Relaxed structures from a DFT study of the aqueous cleavage of the Si-N bond of SiF3-NHSiH3 (a cluster model of silicon nitride) by F⁻; 3 further explicit waters

They can include metastable forms and fragments. Learned potentials proposed many of the starting structures.

The reactants' complex (4 F, 10 H, 1 N, 3 O and 2 Si atoms, charge -1, singlet), relaxed in B3LYP-D4 in a continuum of water:
20
pbc="F F F"
F 1.348 -2.249 -0.736
Si 0.93 -1.016 -1.659
F 0.446 -1.625 -3.051
F 2.316 -0.304 -2.013
N -0.23 -0.059 -0.961
Si -1.487 0.911 -1.678
F 0.014 0.086 1.768
O -0.317 -2.513 1.989
O 2.596 0.268 1.328
O -1.742 2.02 1.941
H -0.16 0.012 0.08
H -1.284 2.347 -1.37
H -2.816 0.501 -1.165
H -1.429 0.706 -3.144
H 0.138 -2.857 1.206
H -0.201 -1.529 1.923
H 1.625 0.237 1.526
H 2.7 1.027 0.736
H -1.386 2.737 1.396
H -1.06 1.299 1.885

The products' complex (4 F, 10 H, 1 N, 3 O and 2 Si atoms, charge -1, singlet), relaxed in B3LYP-D4 in a continuum of water:
20
pbc="F F F"
F -0.633 -0.357 -2.427
Si 0.98 -0.052 -2.318
F 1.061 -1.221 -1.069
F 1.972 -1.001 -3.221
N -1.371 -0.995 0.703
Si -2.431 0.274 0.156
F 0.841 1.015 -3.624
O 1.57 1.149 -1.36
O 0.3 -0.131 2.759
O 2.365 0.784 1.229
H -0.633 -1.266 0.045
H -3.271 -0.065 -1.024
H -1.605 1.459 -0.169
H -3.344 0.596 1.282
H 3.074 0.13 1.318
H -0.353 -0.429 2.062
H -0.147 0.585 3.235
H 1.822 0.915 -0.433
H 1.635 0.451 1.812
H -1.832 -1.841 1.044

An intermediate (4 F, 10 H, 1 N, 3 O and 2 Si atoms, charge -1, singlet), relaxed in B3LYP-D4 in a continuum of water:
20
pbc="F F F"
F 2.163 -1.075 -0.247
Si 1.15 0.051 0.544
F 2.505 0.99 0.971
F 1.273 -0.789 2.024
N 0.065 1.423 1.488
Si -1.724 1.244 1.392
F 0.944 0.968 -0.865
O -1.201 -1.258 -2.319
O -0.317 -0.817 0.156
O 1.498 -1.889 -2.829
H 0.348 2.34 1.125
H -2.289 2.418 2.105
H -2.15 1.296 -0.017
H -2.133 0.02 2.103
H -1.488 -0.41 -2.688
H -0.903 -1.049 -1.389
H -0.451 -1.594 0.714
H 0.365 1.431 2.47
H 1.809 -1.614 -1.943
H 0.537 -1.689 -2.795

An intermediate (4 F, 10 H, 1 N, 3 O and 2 Si atoms, charge -1, singlet), relaxed in B3LYP-D4 in a continuum of water:
20
pbc="F F F"
F 0.351 -1.764 0.389
Si 1.652 -0.964 -0.433
F 2.406 -2.413 -0.563
F 1.987 -0.175 0.964
N 0.53 -0.365 -1.598
Si -1.128 -0.851 -1.811
F 2.959 -0.201 -1.187
O 0.034 2.476 -0.561
O -0.619 2.11 2.12
O -1.059 -0.587 2.411
H -0.58 -1.033 1.682
H -1.295 -2.316 -1.985
H -1.61 -0.18 -3.045
H -1.983 -0.418 -0.679
H 0.135 2.316 2.692
H 0.223 1.576 -0.887
H -0.776 1.141 2.247
H -0.187 2.349 0.391
H -1.993 -0.796 2.26
H 0.953 0.094 -2.405

An intermediate (4 F, 10 H, 1 N, 3 O and 2 Si atoms, charge -1, singlet), relaxed in B3LYP-D4 in a continuum of water:
20
pbc="F F F"
F -0.669 -1.542 -1.103
Si -0.31 -0.884 0.421
F -1.962 -0.96 0.828
F 1.327 -0.691 -0.101
N 0.017 0.079 1.883
Si -1.083 0.457 3.136
F 0.012 -2.419 1.053
O -0.726 0.832 -0.524
O 2.1 -0.732 -2.684
O 0.127 1.123 -3.019
H 0.993 0.304 2.062
H -1.705 -0.724 3.804
H -2.216 1.321 2.7
H -0.344 1.207 4.192
H -0.37 1.578 -0.017
H 0.866 0.464 -3.043
H -0.523 0.805 -3.663
H 2.999 -0.371 -2.724
H -0.419 0.937 -1.476
H 1.886 -0.784 -1.725

An intermediate (4 F, 10 H, 1 N, 3 O and 2 Si atoms, charge -1, singlet), relaxed in B3LYP-D4 in a continuum of water:
20
pbc="F F F"
F 1.231 1.288 2.634
Si 0.912 0.514 1.216
F 2.527 0.829 0.703
F -0.685 0.194 1.795
N 0.299 1.377 -0.142
Si 1.202 2.119 -1.414
F -2.818 0.233 -1.867
O 1.209 -1.144 1.232
O -2.433 -1.065 0.154
O -0.438 -2.878 -0.122
H -0.714 1.436 -0.227
H 2.088 3.217 -0.949
H 0.214 2.704 -2.36
H 2.045 1.161 -2.176
H 0.184 -2.31 0.397
H -0.562 -3.674 0.417
H 2.115 -1.365 0.969
H -1.932 -0.517 0.797
H -1.804 -1.814 -0.024
H -2.642 -0.305 -1.03

An intermediate (4 F, 10 H, 1 N, 3 O and 2 Si atoms, charge -1, singlet), relaxed in B3LYP-D4 in a continuum of water:
20
pbc="F F F"
F 1.288 -2.29 -1.682
Si 1.346 -1.097 -0.476
F 1.91 -2.202 0.595
F 2.503 -0.296 -1.32
N -0.322 -0.751 -0.666
Si -1.44 -1.484 -1.769
F 0.206 -0.078 2.775
O 1.556 0.141 0.84
O -1.348 1.836 1.85
O 0.723 2.61 0.228
H -0.719 -0.031 -0.065
H -1.606 -2.943 -1.548
H -2.754 -0.829 -1.542
H -1.065 -1.285 -3.193
H 0.949 0.006 1.759
H -0.108 2.433 0.737
H 1.369 1.078 0.546
H -0.84 1.08 2.248
H -2.091 1.425 1.383
H 0.446 2.676 -0.699

An intermediate (4 F, 10 H, 1 N, 3 O and 2 Si atoms, charge -1, singlet), relaxed in B3LYP-D4 in a continuum of water:
20
pbc="F F F"
F -1.156 2.615 0.854
Si 0.356 2.202 0.372
F 0.891 2.874 -1.02
F 1.008 3.451 1.27
N -0.564 0.877 -0.798
Si -1.753 -0.252 -0.035
F 1.075 -1.363 0.43
O 1.499 -0.893 -2.07
O 1.221 1.056 1.135
O 0.009 -3.457 1.555
H 0.155 0.348 -1.325
H -1.455 -0.393 1.4
H -3.077 0.381 -0.222
H -1.702 -1.546 -0.743
H 1.445 -1.174 -1.116
H 2.351 -0.439 -2.152
H 1.159 0.085 0.871
H -1.055 1.423 -1.516
H -0.807 -3.15 1.975
H 0.399 -2.644 1.135
